Relaxed point defects in SnGe2O6 (P42/mnm)

Each is one defect in a periodic cell, named by the atoms that it adds and removes. Nearby atoms may have rearranged, and its site needn't be the most stable one. Unless it was free, the lattice is the bulk crystal's, which may come from another functional.

O in place of one Sn atom (Ge20O61Sn9, charge -1, atomic moments summing to 0.9 μB), loosely relaxed in r2SCAN+rVV10:
90
Lattice="0 4.5195 8.9246 9.0389 -4.5195 0 4.5195 9.0389 0" pbc="T T T"
Sn 9.073 0.015 0.004
O 1.414 1.464 0.009
O 7.612 3.074 -0.001
O 5.996 5.908 0.001
O 12.109 3.247 0.087
O 12.947 4.539 0.253
Ge 6.698 -2.186 1.432
Ge 2.226 2.227 1.436
O 12.595 5.229 1.4
Ge 6.773 2.256 1.484
Ge 6.763 6.793 1.485
O 5.424 -0.869 1.559
O 9.987 -0.845 1.582
O 3.607 0.903 1.594
O 8.144 0.917 1.576
Ge 11.309 2.276 1.555
O 5.435 3.599 1.572
O 9.944 3.61 1.571
O 8.138 5.426 1.587
O 3.62 5.452 1.584
O 5.505 8.063 1.632
O 7.745 -1.429 2.809
O 10.429 5.86 2.836
O 5.876 1.343 2.883
O 1.298 1.367 2.864
O 10.393 1.377 2.921
O 3.169 3.154 2.867
O 7.697 3.162 2.886
O 5.903 5.804 2.909
O 3.181 7.694 2.917
O 7.754 7.651 2.909
Ge 4.653 8.92 2.932
Ge 4.514 0 2.98
Ge 9.061 0.007 2.994
Ge 4.525 4.498 2.973
Ge 9.045 4.51 2.965
Sn 2.251 2.261 4.445
O 12.758 5.305 4.404
Sn 11.345 6.765 4.42
O 3.683 0.811 4.451
O 8.214 0.789 4.474
Sn 6.804 2.234 4.464
O 0.829 3.694 4.464
O 5.355 3.669 4.457
O 9.886 3.701 4.456
O 3.704 5.338 4.461
O 8.253 5.349 4.458
Sn 2.287 6.789 4.509
Sn 6.802 6.752 4.457
O 5.372 8.172 4.488
O 9.905 8.221 4.453
Ge 4.525 4.496 5.943
Ge 9.06 4.527 5.95
Ge 4.525 9.04 5.94
Ge 9.035 9.048 5.946
O 5.833 1.377 6.023
O 10.387 1.368 6.049
O 3.198 3.149 6.014
O 7.689 3.204 6.021
O 5.892 5.847 6.036
O 10.406 5.884 6.008
O 7.715 7.67 6.033
O 12.209 7.696 6.015
O 5.878 10.354 6.005
Ge 9.102 -0.035 6.07
O 3.172 7.708 6.073
O 8.094 0.997 7.262
O 0.912 3.575 7.348
O 9.964 3.653 7.345
O 3.618 5.433 7.319
O 5.44 8.13 7.343
O 8.111 9.941 7.327
O 3.625 10 7.35
Ge 6.772 2.281 7.422
O 5.439 3.625 7.357
O 8.158 5.452 7.359
Ge 6.775 6.78 7.431
Ge 11.312 6.814 7.379
O 9.969 8.146 7.351
Ge 6.714 11.357 7.434
Ge 2.217 6.741 7.496
O 3.136 3.033 8.919
O 7.6 3.109 8.92
Sn 4.464 4.542 8.912
O 5.951 5.945 8.92
O 10.562 6.03 8.92
O 3.127 7.631 8.922
Sn 4.529 9.057 8.921
Sn 9.011 9.059 8.912
O 10.444 10.5 8.905

O in place of one Sn atom (Ge20O61Sn9, charge -3, atomic moments summing to 0.9 μB), loosely relaxed in r2SCAN+rVV10:
90
Lattice="0 4.5195 8.9246 9.0389 -4.5195 0 4.5195 9.0389 0" pbc="T T T"
Sn 4.481 0.001 0.013
Sn 9.039 -0.027 0.011
O 10.437 1.398 0.005
O 12.131 3.03 0.006
Sn 9.017 4.555 0.009
Ge 2.22 2.215 1.448
Ge 6.819 -2.295 1.514
Ge 6.778 2.257 1.488
Ge 11.331 2.298 1.455
Ge 6.705 6.841 1.474
O 5.454 -0.903 1.568
O 9.926 -0.915 1.601
O 3.644 0.909 1.601
O 8.124 0.926 1.574
O 5.439 3.591 1.561
O 9.934 3.64 1.582
O 3.615 5.409 1.589
O 8.09 5.432 1.586
O 5.446 8.098 1.567
O 12.58 5.511 1.766
Ge 4.536 9.013 2.815
O 7.637 -1.25 2.932
O 1.383 1.327 2.881
O 5.886 1.343 2.901
O 10.382 1.363 2.876
O 3.176 3.153 2.866
O 7.694 3.167 2.895
O 5.883 5.816 2.901
O 10.298 5.936 2.934
O 3.158 7.666 2.89
O 7.735 7.665 2.904
Ge 4.551 -0.036 2.978
Ge 9.036 0.019 2.991
Ge 4.521 4.494 2.961
Ge 9.022 4.551 2.974
Sn 2.278 2.228 4.437
O 0.85 3.669 4.44
Sn 6.762 6.786 4.447
O 5.323 8.188 4.433
O 3.718 0.805 4.457
O 8.268 0.834 4.512
Sn 6.811 2.239 4.47
Sn 11.294 2.266 4.459
O 5.357 3.676 4.456
O 9.855 3.707 4.469
O 3.689 5.333 4.451
O 8.189 5.342 4.483
O 12.739 5.323 4.466
Sn 11.338 6.76 4.478
O 9.896 8.214 4.493
Ge 4.51 4.516 5.933
Ge 4.518 9.019 5.918
Ge 9.157 -0.105 6.014
O 10.405 1.339 6.032
O 5.851 1.375 6.042
O 3.221 3.137 5.997
O 7.662 3.207 6.041
Ge 9.042 4.544 5.962
O 5.868 5.86 6.026
O 3.16 7.669 6.048
O 7.692 7.676 6.032
Ge 9.04 9.032 5.962
O 5.904 10.327 5.999
O 10.385 5.891 6.063
O 12.206 7.711 6.052
O 8.104 0.989 7.233
O 0.963 3.557 7.314
O 5.415 3.646 7.348
O 9.928 3.604 7.335
O 3.628 5.424 7.333
O 5.431 8.111 7.339
O 3.621 9.938 7.316
O 8.118 9.949 7.332
Ge 6.712 2.33 7.449
O 8.115 5.431 7.36
Ge 6.769 6.777 7.432
O 9.94 8.147 7.365
Ge 6.736 11.331 7.423
Ge 2.237 6.74 7.475
Ge 11.338 6.808 7.485
O 8.382 0.58 8.528
O 3.136 3.031 8.914
O 7.565 3.123 8.923
O 5.949 5.942 8.922
O 1.472 5.955 8.92
O 3.118 7.639 8.923
O 7.603 7.604 8.92
Sn 4.519 9.071 8.912
O 6.003 10.416 8.911
O 10.422 10.529 8.923

O in place of one Sn atom (Ge20O61Sn9, charge +1, atomic moments summing to 0.9 μB), loosely relaxed in r2SCAN+rVV10:
90
Lattice="0 4.5195 8.9246 9.0389 -4.5195 0 4.5195 9.0389 0" pbc="T T T"
O 3.12 -1.465 0.006
Sn 9.066 0.041 0.003
Sn 4.454 0.058 0.003
O 1.391 1.438 0.033
O 5.942 1.447 0
O 10.566 1.536 0.002
O 3.104 3.105 0.002
O 7.606 3.088 0.001
O 5.974 5.934 0.002
Ge 2.217 2.253 1.447
Ge 6.744 -2.18 1.462
Ge 6.768 2.27 1.491
Ge 6.821 6.758 1.476
O 5.419 -0.873 1.556
O 9.961 -0.852 1.578
O 3.603 0.926 1.605
O 8.148 0.947 1.566
Ge 11.284 2.257 1.568
O 5.432 3.628 1.583
O 9.967 3.608 1.581
O 8.139 5.403 1.583
O 3.61 5.475 1.561
O 5.39 8.064 1.579
O 12.439 5.363 1.67
O 7.685 -1.313 2.86
O 1.319 1.344 2.853
O 5.885 1.354 2.895
O 10.383 1.373 2.932
O 3.153 3.174 2.87
O 7.697 3.16 2.9
O 5.848 5.892 2.868
O 10.399 5.868 2.858
O 3.196 7.682 2.893
O 7.705 7.685 2.882
Ge 4.528 0.013 2.972
Ge 9.035 0.022 2.976
Ge 4.501 4.507 2.968
Ge 9.03 4.501 2.982
Ge 4.534 9.044 2.95
Sn 2.266 2.244 4.444
O 0.846 3.683 4.432
O 12.73 5.336 4.45
Sn 11.323 6.784 4.426
O 3.714 0.834 4.464
O 8.22 0.807 4.493
Sn 6.79 2.252 4.48
O 5.352 3.7 4.468
O 9.868 3.703 4.468
O 3.681 5.347 4.455
O 8.192 5.322 4.47
Sn 2.27 6.8 4.513
Sn 6.777 6.786 4.458
O 5.339 8.211 4.454
O 9.881 8.217 4.453
Ge 9.114 -0.058 5.946
Ge 4.505 4.545 5.942
Ge 4.517 9.033 5.946
Ge 9.038 9.027 5.945
O 3.172 3.168 6.03
Ge 9.042 4.524 5.962
O 5.87 5.873 6.034
O 10.388 5.879 5.998
O 7.693 7.688 6.03
O 12.243 7.683 5.999
O 5.882 10.368 6.019
O 5.904 1.34 6.075
O 10.322 1.386 6.06
O 7.736 3.09 6.099
O 3.158 7.698 6.075
O 1.05 3.637 7.294
O 3.586 5.441 7.326
O 5.437 8.142 7.344
O 9.947 8.119 7.327
O 8.146 9.943 7.342
O 3.629 9.995 7.346
O 5.4 3.661 7.358
O 9.977 3.67 7.364
O 8.135 5.444 7.353
Ge 6.769 6.791 7.433
Ge 11.303 6.785 7.351
Ge 6.796 11.266 7.44
O 8.096 0.687 7.467
Ge 6.679 2.346 7.469
Ge 2.199 6.746 7.502
O 13.016 8.929 8.549
O 12.107 7.836 8.781
O 7.622 3.092 8.914
Sn 4.519 9.044 8.918
Sn 9.051 9.024 8.919
O 10.436 10.511 8.923

Ge in place of one O atom (Ge21O59Sn10, charge +2), loosely relaxed in r2SCAN+rVV10:
90
Lattice="0 4.5195 8.9246 9.0389 -4.5195 0 4.5195 9.0389 0" pbc="T T T"
O 10.447 1.424 0.009
O 5.911 1.475 0
O 7.601 3.074 0.001
O 12.12 3.093 0.01
Sn 4.523 4.563 0.022
O 5.948 5.995 0.009
O 12.651 5.609 1.324
Ge 6.647 -2.27 1.398
Ge 2.521 2.203 1.446
Ge 6.731 2.297 1.487
Ge 11.276 2.256 1.465
Ge 6.818 6.793 1.486
O 5.478 -0.885 1.593
O 9.785 -0.844 1.618
O 3.681 0.826 1.563
O 8.033 0.93 1.574
O 9.954 3.615 1.559
O 5.448 3.667 1.587
O 8.121 5.42 1.578
O 3.593 5.453 1.591
O 5.471 8.17 1.594
Ge 9.388 -2.575 2.452
O 10.397 5.844 2.845
O 7.809 -1.518 2.888
O 5.833 1.38 2.899
O 10.378 1.403 2.895
O 3.271 3.211 2.895
O 7.7 3.153 2.886
O 5.863 5.946 2.896
O 3.127 7.671 2.879
O 7.724 7.688 2.891
Ge 4.555 -0.018 2.986
Ge 9 0.214 2.971
Ge 9.034 4.492 2.961
Ge 4.561 4.602 2.989
Ge 4.506 8.784 3.144
O 3.647 0.796 4.428
O 0.799 3.647 4.359
O 8.16 0.811 4.468
Sn 6.744 2.296 4.458
Sn 11.286 2.273 4.504
Sn 2.398 2.373 4.499
O 9.877 3.704 4.462
O 5.373 3.769 4.473
O 8.232 5.325 4.454
O 3.682 5.371 4.469
Sn 11.233 6.691 4.491
Sn 6.848 6.768 4.481
O 9.894 8.217 4.456
O 12.566 5.188 4.611
O 5.377 8.16 4.586
Ge 9.003 -0.039 5.935
O 10.359 1.298 6.01
O 5.838 1.356 6.009
O 7.712 3.139 6.018
Ge 9.03 4.496 5.96
Ge 4.548 4.587 5.961
O 5.869 5.916 6.043
O 7.724 7.69 6.049
O 12.197 7.655 6.008
Ge 9.043 9.033 5.957
Ge 4.507 9.057 6.026
O 5.876 10.426 5.971
O 3.217 3.207 6.08
O 10.328 5.873 6.089
O 3.165 7.656 6.091
O 8.107 0.871 7.333
O 0.913 3.565 7.295
O 5.469 3.624 7.3
O 8.079 5.429 7.323
O 8.104 9.936 7.332
Ge 6.785 2.243 7.398
O 9.918 3.59 7.37
O 3.621 5.43 7.359
Ge 2.238 6.755 7.425
Ge 6.762 6.805 7.438
Ge 11.283 6.787 7.444
O 9.967 8.148 7.352
O 5.457 8.189 7.38
O 3.602 9.977 7.388
Ge 6.79 11.281 7.431
O 3.115 3.077 8.915
O 7.516 3.143 8.884
Sn 4.575 4.475 8.88
Sn 8.959 4.559 8.895
O 1.474 5.908 8.867
O 3.107 7.623 8.913
Sn 9.009 9.024 8.913
O 10.39 10.495 8.861
Sn 4.573 13.498 8.868

Ge in place of one O atom (Ge21O59Sn10, charge +4), loosely relaxed in r2SCAN+rVV10:
90
Lattice="0 4.5195 8.9246 9.0389 -4.5195 0 4.5195 9.0389 0" pbc="T T T"
O 7.627 -1.519 0.035
O 3.126 -1.427 0.012
O 1.494 1.473 0.03
O 5.913 1.468 0.005
O 7.61 3.05 0.002
O 12.151 3.085 0.024
O 5.982 6.013 0.027
Ge 2.532 2.357 1.347
Ge 6.634 -2.271 1.437
Ge 11.266 2.204 1.429
O 8.084 0.871 1.55
Ge 6.742 2.28 1.481
Ge 6.879 6.762 1.498
O 9.913 -1.021 1.632
O 5.461 -0.869 1.581
O 3.569 0.878 1.596
O 5.44 3.648 1.581
O 9.963 3.571 1.558
O 3.599 5.413 1.561
O 8.138 5.379 1.584
O 5.521 8.198 1.612
O 12.777 5.464 1.68
Ge 9.317 -2.445 2.839
O 7.765 -1.423 2.905
O 10.391 1.332 2.865
O 5.851 1.357 2.882
O 7.712 3.1 2.884
O 3.198 3.172 2.855
O 10.398 5.834 2.854
O 5.852 5.962 2.891
O 3.07 7.573 2.884
O 7.757 7.668 2.89
Ge 4.542 0.001 2.985
Ge 8.974 0.249 3.003
Ge 9.038 4.441 2.958
Ge 4.563 4.589 2.963
Ge 4.465 8.577 3.025
O 12.812 5.366 4.332
O 3.673 0.792 4.448
O 0.785 3.649 4.373
O 5.338 3.727 4.449
O 8.247 5.293 4.446
O 8.183 0.841 4.512
Sn 11.244 2.189 4.506
Sn 2.425 2.344 4.52
Sn 6.731 2.28 4.471
O 9.884 3.668 4.455
O 3.676 5.331 4.453
Sn 11.178 6.698 4.499
Sn 6.878 6.751 4.478
O 5.427 8.21 4.489
O 9.893 8.23 4.457
Ge 8.998 -0.053 5.978
O 5.844 1.349 6.037
O 7.698 3.129 6.037
Ge 9.026 4.463 5.956
Ge 4.567 4.569 5.96
O 5.88 5.9 6.024
O 12.212 7.631 5.989
O 3.184 7.718 5.984
O 7.746 7.664 6.049
Ge 9.053 9.025 5.971
Ge 4.571 9.063 5.967
O 5.895 10.441 5.992
O 10.372 1.285 6.056
O 3.222 3.218 6.095
O 10.384 5.802 6.078
O 0.921 3.586 7.348
O 5.477 3.631 7.35
O 8.1 5.385 7.343
O 3.628 5.465 7.341
O 9.986 8.111 7.349
O 5.488 8.174 7.333
O 3.651 9.978 7.327
O 8.111 0.863 7.369
Ge 6.777 2.236 7.423
O 9.942 3.558 7.351
Ge 2.281 6.788 7.392
Ge 6.787 6.776 7.435
Ge 11.321 6.772 7.436
O 8.122 9.933 7.351
Ge 6.812 11.299 7.451
O 3.163 7.681 8.821
Sn 0.06 4.523 8.914
Sn 4.533 4.524 8.9
Sn 9.007 4.485 8.896
O 10.48 5.89 8.905
Sn 9.03 8.991 8.912
Sn 4.596 9.106 8.904
O 10.453 10.434 8.908

Ge in place of one O atom (Ge21O59Sn10, charge +6), loosely relaxed in r2SCAN+rVV10:
90
Lattice="0 4.5195 8.9246 9.0389 -4.5195 0 4.5195 9.0389 0" pbc="T T T"
O 3.196 -1.454 0.006
O 7.386 -1.279 0.001
Ge 2.107 -0.012 0.002
Sn 4.847 0.038 0.009
Sn 9.139 4.411 0.016
O 6.005 5.968 0.017
O 3.246 0.859 1.253
O 5.458 8.386 1.295
Ge 11.256 2.13 1.485
Ge 6.811 2.334 1.501
Ge 6.886 6.591 1.542
Ge 6.76 -2.197 1.564
O 5.333 -0.951 1.631
O 9.859 -0.913 1.561
O 8.085 0.941 1.604
Ge 2.266 2.509 1.636
O 5.434 3.644 1.557
O 10.038 3.58 1.607
O 3.553 5.322 1.571
O 8.246 5.406 1.557
O 12.761 5.652 1.614
O 5.735 1.359 2.82
O 3.293 7.695 2.779
O 7.643 -1.265 2.921
O 10.391 1.316 2.893
O 1.391 1.416 2.894
O 7.685 3.197 2.889
O 5.82 5.937 2.864
O 10.444 5.87 2.913
O 7.623 7.725 2.853
Ge 8.994 0.034 3.002
O 3.253 3.149 2.958
Ge 4.545 4.536 2.96
Ge 9.102 4.511 2.997
Ge 4.575 9.112 2.963
Ge 4.526 -0.075 3.082
Sn 6.748 2.235 4.418
O 5.353 3.695 4.426
O 8.203 5.377 4.421
Sn 2.307 6.827 4.368
O 5.416 8.284 4.43
O 3.681 0.807 4.496
O 8.208 0.858 4.478
Sn 2.254 2.272 4.518
O 0.839 3.726 4.49
O 9.878 3.697 4.47
O 3.683 5.335 4.45
O 12.792 5.38 4.456
Sn 6.75 6.775 4.49
Sn 11.374 6.801 4.509
O 9.89 8.181 4.5
Ge 9.08 0.095 5.941
Ge 4.53 4.473 5.864
Ge 8.975 4.546 5.91
O 3.277 7.676 5.949
Ge 4.565 9.062 5.928
O 5.877 1.347 6.033
O 10.445 1.411 5.994
O 7.609 3.25 5.977
O 10.39 5.833 6.004
O 7.691 7.708 6.03
Ge 9.096 9.001 5.965
O 3.114 3.207 6.117
O 5.742 5.902 6.089
O 12.314 7.703 6.138
O 5.837 10.463 6.108
O 8.225 1.148 7.289
O 5.34 3.587 7.301
O 9.85 3.598 7.349
O 8.078 5.456 7.312
Ge 2.263 7.02 7.252
O 10.028 8.091 7.34
O 5.449 8.171 7.346
O 3.562 9.844 7.328
Ge 6.762 2.339 7.357
Ge 11.259 6.646 7.406
Ge 6.81 6.852 7.42
O 8.244 9.906 7.391
Ge 6.905 11.092 7.433
O 0.913 3.916 7.657
O 3.262 5.374 7.655
Sn 8.928 4.571 8.918
O 10.404 5.901 8.913
O 5.944 6.114 8.921
O 12.171 7.319 8.916
O 2.849 7.606 8.907
O 7.64 7.626 8.923
Sn 4.513 9.037 8.911
Sn 12.759 9.109 8.91
O 10.71 10.285 8.923

Ge in place of one O atom (Ge21O59Sn10, charge +3, atomic moments summing to 0.8 μB), loosely relaxed in r2SCAN+rVV10:
90
Lattice="0 4.5195 8.9246 9.0389 -4.5195 0 4.5195 9.0389 0" pbc="T T T"
O 3.122 -1.437 0.008
O 10.47 1.395 0.002
O 5.926 1.459 0.005
O 7.609 3.059 0.004
O 12.143 3.084 0.014
Sn 4.565 4.57 0.007
O 5.972 5.999 0.02
Ge 6.639 -2.286 1.412
Ge 2.56 2.249 1.399
Ge 11.285 2.232 1.448
Ge 6.745 2.283 1.486
O 12.68 5.542 1.475
Ge 6.855 6.766 1.496
O 5.477 -0.891 1.589
O 9.836 -0.903 1.63
O 3.658 0.834 1.578
O 8.069 0.903 1.571
O 5.447 3.646 1.587
O 9.968 3.591 1.563
O 3.607 5.431 1.582
O 8.141 5.396 1.581
O 5.488 8.183 1.611
Ge 9.352 -2.502 2.559
O 7.799 -1.492 2.901
O 5.855 1.357 2.893
O 10.401 1.375 2.882
O 7.708 3.129 2.887
O 3.239 3.183 2.882
O 10.4 5.835 2.855
O 5.872 5.938 2.896
O 3.121 7.626 2.884
O 7.742 7.674 2.893
Ge 4.562 -0.022 2.993
Ge 9.013 0.23 2.986
Ge 9.043 4.464 2.966
Ge 4.57 4.586 2.981
Ge 4.506 8.687 3.099
O 3.667 0.794 4.436
O 0.81 3.64 4.362
O 8.187 0.817 4.486
Sn 6.748 2.281 4.465
Sn 2.413 2.356 4.525
O 5.364 3.739 4.463
O 9.889 3.679 4.461
O 8.248 5.304 4.455
O 12.679 5.252 4.504
O 3.691 5.351 4.462
Sn 6.871 6.747 4.483
Sn 11.219 6.687 4.499
Sn 2.239 6.75 4.509
O 9.899 8.211 4.462
O 5.41 8.17 4.552
Ge 9.011 -0.05 5.956
O 5.853 1.341 6.022
O 10.373 1.287 6.033
O 7.713 3.13 6.027
Ge 9.038 4.474 5.959
Ge 4.562 4.571 5.96
O 5.881 5.9 6.038
O 12.211 7.644 6.004
Ge 9.053 9.024 5.966
Ge 4.536 9.054 6.002
O 5.893 10.422 5.989
O 3.228 3.207 6.093
O 10.366 5.831 6.086
O 3.178 7.679 6.051
O 7.736 7.677 6.051
O 0.926 3.571 7.324
O 5.481 3.617 7.321
O 8.097 5.409 7.328
O 8.122 9.931 7.345
O 8.121 0.867 7.351
Ge 6.791 2.236 7.408
O 9.937 3.571 7.368
O 3.631 5.441 7.356
Ge 2.263 6.764 7.412
Ge 6.779 6.787 7.439
Ge 11.305 6.773 7.442
O 9.98 8.121 7.352
O 5.471 8.173 7.361
O 3.631 9.972 7.365
Ge 6.81 11.285 7.444
O 7.574 3.073 8.92
Sn 0.06 4.482 8.888
Sn 4.571 4.485 8.884
Sn 8.981 4.531 8.89
O 1.487 5.948 8.915
O 3.143 7.64 8.875
Sn 9.026 8.999 8.914
O 10.426 10.457 8.876

Ge in place of one O atom (Ge21O59Sn10, charge +1, atomic moments summing to 0.8 μB), loosely relaxed in r2SCAN+rVV10:
90
Lattice="0 4.5195 8.9246 9.0389 -4.5195 0 4.5195 9.0389 0" pbc="T T T"
O 10.436 1.44 0.008
O 5.917 1.463 0
O 7.605 3.071 0
O 12.118 3.101 0.006
Sn 4.531 4.564 0.018
O 12.658 5.633 1.316
Ge 6.678 -2.267 1.407
Ge 2.518 2.2 1.431
Ge 6.737 2.293 1.488
Ge 11.273 2.261 1.461
Ge 6.818 6.777 1.475
O 5.489 -0.888 1.605
O 9.806 -0.829 1.643
O 3.68 0.812 1.558
O 8.029 0.922 1.589
O 9.957 3.629 1.554
O 5.46 3.669 1.576
O 8.13 5.424 1.579
O 3.589 5.455 1.58
O 5.46 8.098 1.552
Ge 0.455 1.883 2.5
O 7.859 -1.528 2.918
O 5.822 1.393 2.894
O 10.356 1.428 2.883
O 3.289 3.197 2.881
O 7.7 3.165 2.885
O 10.408 5.849 2.852
O 5.861 5.924 2.891
O 3.121 7.664 2.879
O 7.712 7.683 2.891
Ge 4.549 -0.017 2.995
Ge 8.998 0.198 3.002
Ge 9.042 4.498 2.963
Ge 4.542 4.58 2.98
Ge 4.523 8.752 3.12
O 3.664 0.797 4.44
O 0.838 3.829 4.449
O 8.116 0.837 4.471
Sn 2.273 2.319 4.451
Sn 6.731 2.308 4.457
Sn 11.275 2.262 4.497
O 9.882 3.713 4.466
O 5.379 3.782 4.468
O 8.237 5.327 4.456
O 3.681 5.378 4.46
Sn 11.259 6.695 4.493
Sn 6.834 6.75 4.48
O 9.906 8.21 4.455
O 12.58 5.191 4.613
O 5.372 8.142 4.589
Ge 8.996 0.003 5.947
Ge 4.514 4.558 5.946
Ge 9.038 9.038 5.946
O 5.841 1.359 6.012
O 10.336 1.361 6.028
O 3.188 3.173 6.019
O 7.707 3.153 6.023
Ge 9.032 4.503 5.97
O 5.869 5.889 6.047
O 7.719 7.681 6.045
O 12.204 7.664 6.02
Ge 4.502 9.05 6.029
O 5.849 10.401 6.033
O 10.329 5.882 6.084
O 3.169 7.654 6.078
O 8.096 0.886 7.344
O 0.914 3.585 7.302
O 5.443 3.606 7.292
O 3.614 5.409 7.346
O 8.09 5.432 7.338
O 9.964 8.152 7.348
O 8.11 9.935 7.327
Ge 6.776 2.25 7.399
O 9.929 3.613 7.381
Ge 2.244 6.764 7.413
Ge 6.762 6.794 7.434
Ge 11.283 6.794 7.442
O 5.441 8.159 7.381
O 3.579 9.962 7.397
Ge 6.792 11.291 7.411
O 1.487 5.9 8.824
O 3.126 3.066 8.905
O 7.501 3.169 8.879
Sn 0.055 4.476 8.875
Sn 4.58 4.469 8.882
Sn 8.97 4.552 8.918
O 3.121 7.615 8.901
Sn 9.009 9.032 8.908
O 5.972 10.489 8.916
O 10.388 10.506 8.868

Ge in place of one O atom (Ge21O59Sn10, charge +5, atomic moments summing to 0.7 μB), loosely relaxed in r2SCAN+rVV10:
90
Lattice="0 4.5195 8.9246 9.0389 -4.5195 0 4.5195 9.0389 0" pbc="T T T"
O 3.133 -1.371 0.007
O 7.427 -1.312 0
Sn 4.852 0.007 0.005
Ge 2.066 0.134 0.006
Sn 9.109 4.454 0.005
O 6.005 5.959 0.017
O 3.409 0.855 1.346
O 5.475 8.311 1.344
Ge 11.242 2.147 1.487
Ge 6.807 2.331 1.5
Ge 6.841 6.652 1.533
Ge 6.764 -2.217 1.553
O 5.353 -0.974 1.627
O 9.876 -0.92 1.559
O 8.097 0.941 1.6
Ge 2.274 2.474 1.621
O 5.418 3.633 1.566
O 9.999 3.582 1.594
O 3.558 5.347 1.574
O 8.221 5.445 1.554
O 12.755 5.618 1.628
O 5.766 1.358 2.827
O 3.261 7.699 2.789
O 7.653 -1.281 2.911
O 10.386 1.317 2.895
O 1.409 1.382 2.881
O 7.674 3.206 2.89
O 5.823 5.927 2.871
O 10.442 5.855 2.909
O 7.618 7.724 2.866
Ge 4.491 -0.038 3.031
Ge 8.994 0.03 2.997
O 3.226 3.171 2.953
Ge 4.539 4.54 2.976
Ge 9.081 4.519 2.984
Ge 4.568 9.09 2.975
Sn 6.741 2.244 4.425
Sn 11.33 2.306 4.38
O 8.204 5.372 4.428
O 5.394 8.267 4.442
O 3.683 0.828 4.483
O 8.214 0.857 4.479
Sn 2.254 2.269 4.511
O 0.83 3.711 4.479
O 5.335 3.704 4.455
O 9.864 3.691 4.463
O 3.684 5.357 4.458
O 12.785 5.388 4.455
Sn 6.752 6.771 4.49
Sn 11.347 6.81 4.496
O 9.862 8.194 4.473
Ge 9.081 0.059 5.94
Ge 4.495 4.507 5.91
Ge 8.983 4.537 5.915
Ge 4.551 9.07 5.936
O 5.891 1.329 6.033
O 10.46 1.379 6.013
O 7.63 3.226 5.989
O 10.387 5.832 6.001
O 3.244 7.699 5.957
O 7.678 7.721 6.031
Ge 9.075 9.018 5.954
O 3.112 3.212 6.096
O 5.772 5.897 6.089
O 12.285 7.7 6.122
O 5.835 10.452 6.094
O 8.235 1.104 7.288
O 5.361 3.559 7.302
O 8.093 5.455 7.313
Ge 2.273 6.987 7.275
O 9.99 8.094 7.336
O 3.564 9.869 7.339
Ge 6.769 2.314 7.366
O 9.871 3.592 7.353
Ge 11.243 6.665 7.404
Ge 6.806 6.851 7.423
O 5.428 8.159 7.35
O 8.213 9.956 7.381
Ge 6.849 11.17 7.437
O 0.954 3.802 7.589
O 3.424 5.379 7.567
Sn 8.939 4.56 8.918
O 10.407 5.899 8.913
O 5.978 6.076 8.923
O 12.131 7.358 8.914
O 2.904 7.58 8.911
O 7.627 7.642 8.923
Sn 4.516 9.045 8.919
Sn 12.869 9.092 8.919
O 10.708 10.287 8.921

Sn in place of one O atom (Ge20O59Sn11, charge +2), loosely relaxed in r2SCAN+rVV10:
90
Lattice="0 4.5195 8.9246 9.0389 -4.5195 0 4.5195 9.0389 0" pbc="T T T"
O 1.463 1.455 0.024
O 5.919 1.491 0.033
O 7.612 3.079 0.015
O 12.077 3.119 0.002
Sn 4.577 4.58 -0.001
O 5.464 7.872 1.21
Ge 6.652 -2.232 1.415
Ge 11.245 2.231 1.448
Ge 2.399 2.398 1.423
O 12.554 5.566 1.364
Ge 6.924 6.751 1.382
Ge 6.766 2.299 1.505
O 5.405 -0.859 1.597
O 9.898 -0.933 1.585
O 3.556 0.929 1.584
O 8.066 0.888 1.591
O 9.946 3.607 1.556
O 5.494 3.723 1.61
O 8.141 5.406 1.61
O 3.621 5.468 1.556
O 7.775 -1.473 2.91
O 10.365 1.341 2.878
Sn 0.256 1.443 2.923
O 5.825 1.404 2.888
O 7.721 3.159 2.889
O 3.234 3.259 2.863
O 10.381 5.874 2.869
O 5.745 6.141 2.913
O 3.083 7.604 2.871
O 7.631 7.746 2.863
Ge 4.821 8.051 2.924
Ge 4.503 0.048 2.97
Ge 9.009 0.101 2.982
Ge 9.081 4.478 2.969
Ge 4.542 4.603 2.976
O 3.662 0.831 4.442
O 0.801 3.711 4.44
O 5.382 3.789 4.441
O 8.255 5.325 4.444
O 9.826 8.228 4.441
O 8.171 0.835 4.458
Sn 11.241 2.23 4.501
Sn 6.765 2.305 4.454
Sn 2.374 2.376 4.47
O 9.871 3.693 4.473
O 3.693 5.389 4.47
Sn 6.927 6.774 4.537
Sn 11.183 6.759 4.513
O 12.703 5.438 4.6
O 5.332 7.999 4.707
Ge 8.99 -0.012 5.944
O 5.849 1.386 6.001
O 3.201 3.243 6.043
O 7.675 3.194 6.025
Ge 9.028 4.499 5.982
Ge 4.558 4.593 5.957
O 3.098 7.743 6.047
O 12.148 7.727 6.028
Ge 4.506 9.062 5.995
Ge 9.055 9.069 5.959
O 5.913 10.401 5.99
O 10.36 1.322 6.057
O 5.945 5.844 6.063
O 10.353 5.85 6.092
O 7.743 7.711 6.09
O 8.092 0.948 7.315
O 0.891 3.588 7.314
O 5.421 3.651 7.33
O 3.623 5.497 7.34
O 9.964 8.149 7.344
O 8.161 9.976 7.311
Ge 6.738 2.298 7.409
O 9.9 3.577 7.378
O 8.118 5.448 7.356
Ge 2.245 6.802 7.426
Ge 11.295 6.797 7.448
O 5.42 8.13 7.364
O 3.645 10.014 7.378
Ge 6.799 11.301 7.394
Ge 6.77 6.799 7.457
Sn 9.013 0.031 8.847
O 3.181 3.075 8.857
O 7.491 3.174 8.897
Sn 8.984 4.527 8.922
Sn 4.521 4.565 8.903
O 10.453 5.925 8.917
O 3.117 7.683 8.884
Sn 9.019 9.033 8.9
O 6.14 10.347 8.861
O 10.373 10.525 8.875
